Relaxed crystal structures

NaOH (I4/m), relaxed in PBE:
{"group": "I4/m", "cell": {"a": 9.22, "c": 4.15}, "sites": [["Na", "8h", 0.3366, 0.1574, 0], ["O", "8h", 0.0892, 0.2629, 0], ["H", "8h", 0.0503, 0.1652, 0]]}

NaF (P63/mmc), relaxed in PBE:
{"group": "P6_3/mmc", "cell": {"a": 3.943, "c": 4.655}, "sites": [["Na", "2c", "1/3", "2/3", 0.25], ["F", "2d", "1/3", "2/3", 0.75]]}

Na2(OH)I (P21/m), relaxed in PBE:
{"group": "P2_1/m", "cell": {"a": 8.541, "b": 4.35, "c": 6.606, "beta": 95.82}, "sites": [["Na", "2e", 0.1255, 0.25, 0.0108], ["Na", "2e", 0.6057, 0.25, 0.751], ["O", "2e", 0.8719, 0.25, 0.8372], ["H", "2e", 0.899, 0.25, 0.6978], ["I", "2e", 0.6537, 0.25, 0.2699]]}

Na2(OH)Br (P21/m), relaxed in PBE:
{"group": "P2_1/m", "cell": {"a": 8.255, "b": 4.135, "c": 6.154, "beta": 90.16}, "sites": [["Na", "2e", 0.1355, 0.25, -0.0057], ["Na", "2e", 0.6117, 0.25, 0.7323], ["O", "2e", 0.8822, 0.25, 0.8164], ["H", "2e", 0.9219, 0.25, 0.668], ["Br", "2e", 0.631, 0.25, 0.2508]]}

Na3(OH)2Br (P21/m), relaxed in PBE:
{"group": "P2_1/m", "cell": {"a": 12.573, "b": 4.217, "c": 6.11, "beta": 87.55}, "sites": [["Na", "2e", 0.9135, 0.25, 0.974], ["Na", "2e", 0.2621, 0.25, 0.0215], ["Na", "2e", 0.5722, 0.25, 0.7272], ["O", "2e", 0.0954, 0.25, 0.8704], ["O", "2e", 0.7507, 0.25, 0.7908], ["H", "2e", 0.1071, 0.25, 0.7128], ["H", "2e", 0.7754, 0.25, 0.6381], ["Br", "2e", 0.5845, 0.25, 0.2422]]}
